Relaxed structures: Immm Nb3B4(001) on P63/mmc Ti(10-10)

4 cells of Nb3B4(001) on 3 of Ti(10-10), with [110] along [0001]; the film is strained by +2.9% and −4.3% in the plane and +0.6% along its normal. The learned potential PET-MAD placed the film on the substrate, for up to three pairs of terminations. DFT then relaxed up to 6 Å on each side of the interface, with the rest of the substrate held and the rest of the film rigid, and the same atoms of each slab alone.

The interface (32 B, 24 Nb and 30 Ti atoms), relaxed in r2SCAN+rVV10:
86
Lattice="0 4.6375 0 -8.79 0 0 0 0 38.4" pbc="T T F"
Ti -5.872 3.482 6.817
Ti -2.942 3.482 6.817
Ti -0.012 3.482 6.817
Ti -7.335 1.16 7.617
Ti -4.405 1.16 7.617
Ti -1.475 1.16 7.617
Ti -7.331 3.482 9.204
Ti -4.401 3.482 9.204
Ti -1.471 3.482 9.204
Ti -5.864 1.164 10.021
Ti -2.934 1.164 10.021
Ti -0.004 1.164 10.021
Ti -5.86 3.478 11.711
Ti -2.93 3.478 11.711
Ti 0 3.478 11.711
Ti -7.325 1.159 12.556
Ti -4.395 1.159 12.556
Ti -1.465 1.159 12.556
Ti -1.467 3.435 14.176
Ti -7.277 3.476 14.273
Ti -4.439 3.481 14.28
Ti -8.789 1.216 15.002
Ti -2.926 1.226 15.008
Ti -5.863 0.964 15.323
Ti -8.771 3.619 16.558
Ti -2.938 3.637 16.57
Ti -5.863 3.024 17.38
Ti -7.68 0.776 17.632
Ti -4.049 0.783 17.635
Ti -1.475 2.054 17.597
Nb -1.461 0.343 19.374
Nb -8.053 2.84 19.423
Nb -3.685 2.848 19.418
Nb -5.864 0.55 19.499
B -8.068 0.495 20.203
B -3.662 0.499 20.204
B -1.474 2.733 20.182
B -5.864 2.856 20.229
B -0.375 1.623 21.114
B -2.575 3.954 21.141
B -4.757 1.69 21.16
B -6.961 3.978 21.157
Nb -2.566 1.637 22.055
Nb -6.967 1.659 22.078
Nb -4.763 3.981 22.079
Nb -0.368 3.96 22.064
B -0.373 1.638 22.959
B -4.762 1.661 22.972
B -6.965 3.972 22.974
B -2.566 3.96 22.963
B -8.063 0.487 23.927
B -3.662 0.491 23.936
B -5.864 2.81 23.935
B -1.467 2.801 23.925
Nb -5.863 0.487 24.69
Nb -1.468 0.487 24.69
Nb -8.06 2.806 24.69
Nb -3.665 2.806 24.69
Nb -8.062 0.487 26.518
Nb -3.667 0.487 26.518
Nb -5.864 2.806 26.518
Nb -1.469 2.806 26.518
B -5.864 0.487 27.267
B -1.469 0.487 27.267
B -8.062 2.806 27.267
B -3.667 2.806 27.267
B -6.964 1.647 28.224
B -2.569 1.647 28.224
B -4.767 3.966 28.224
B -0.372 3.966 28.224
Nb -4.765 1.647 29.126
Nb -0.37 1.647 29.126
Nb -6.962 3.966 29.126
Nb -2.567 3.966 29.126
B -6.964 1.647 30.03
B -2.569 1.647 30.03
B -4.766 3.966 30.03
B -0.371 3.966 30.03
B -5.865 0.485 30.981
B -1.47 0.485 30.981
B -8.062 2.804 30.981
B -3.667 2.804 30.981
Nb -8.061 0.487 31.695
Nb -3.666 0.487 31.695
Nb -5.864 2.806 31.695
Nb -1.469 2.806 31.695

The strained slab of Immm Nb3B4(001) alone (32 B and 24 Nb atoms), relaxed in r2SCAN+rVV10:
56
Lattice="0 4.6375 0 -8.79 0 0 0 0 25.6" pbc="T T F"
Nb -5.861 0.448 6.68
Nb -1.466 0.448 6.68
Nb -8.058 2.767 6.68
Nb -3.663 2.767 6.68
B -8.058 0.448 7.401
B -3.663 0.448 7.401
B -5.861 2.767 7.401
B -1.466 2.767 7.401
B -4.762 1.608 8.317
B -0.367 1.608 8.317
B -6.96 3.926 8.317
B -2.564 3.926 8.317
Nb -6.96 1.608 9.265
Nb -2.565 1.608 9.265
Nb -4.762 3.927 9.265
Nb -0.367 3.927 9.265
B -4.762 1.608 10.159
B -0.367 1.608 10.159
B -6.96 3.926 10.159
B -2.564 3.926 10.159
B -8.058 0.448 11.124
B -3.663 0.448 11.124
B -5.861 2.767 11.124
B -1.466 2.767 11.124
Nb -5.861 0.448 11.886
Nb -1.466 0.448 11.886
Nb -8.058 2.767 11.886
Nb -3.663 2.767 11.886
Nb -8.059 0.448 13.713
Nb -3.664 0.448 13.713
Nb -5.862 2.767 13.713
Nb -1.467 2.767 13.713
B -5.862 0.448 14.463
B -1.467 0.448 14.463
B -8.059 2.767 14.463
B -3.664 2.767 14.463
B -6.962 1.609 15.419
B -2.567 1.609 15.419
B -4.764 3.928 15.419
B -0.369 3.928 15.419
Nb -4.763 1.609 16.321
Nb -0.368 1.609 16.321
Nb -6.96 3.927 16.321
Nb -2.565 3.927 16.321
B -6.962 1.609 17.226
B -2.567 1.609 17.226
B -4.764 3.927 17.226
B -0.369 3.927 17.226
B -5.862 0.446 18.176
B -1.467 0.446 18.176
B -8.06 2.765 18.176
B -3.665 2.765 18.176
Nb -8.059 0.449 18.89
Nb -3.664 0.449 18.89
Nb -5.862 2.767 18.89
Nb -1.467 2.767 18.89
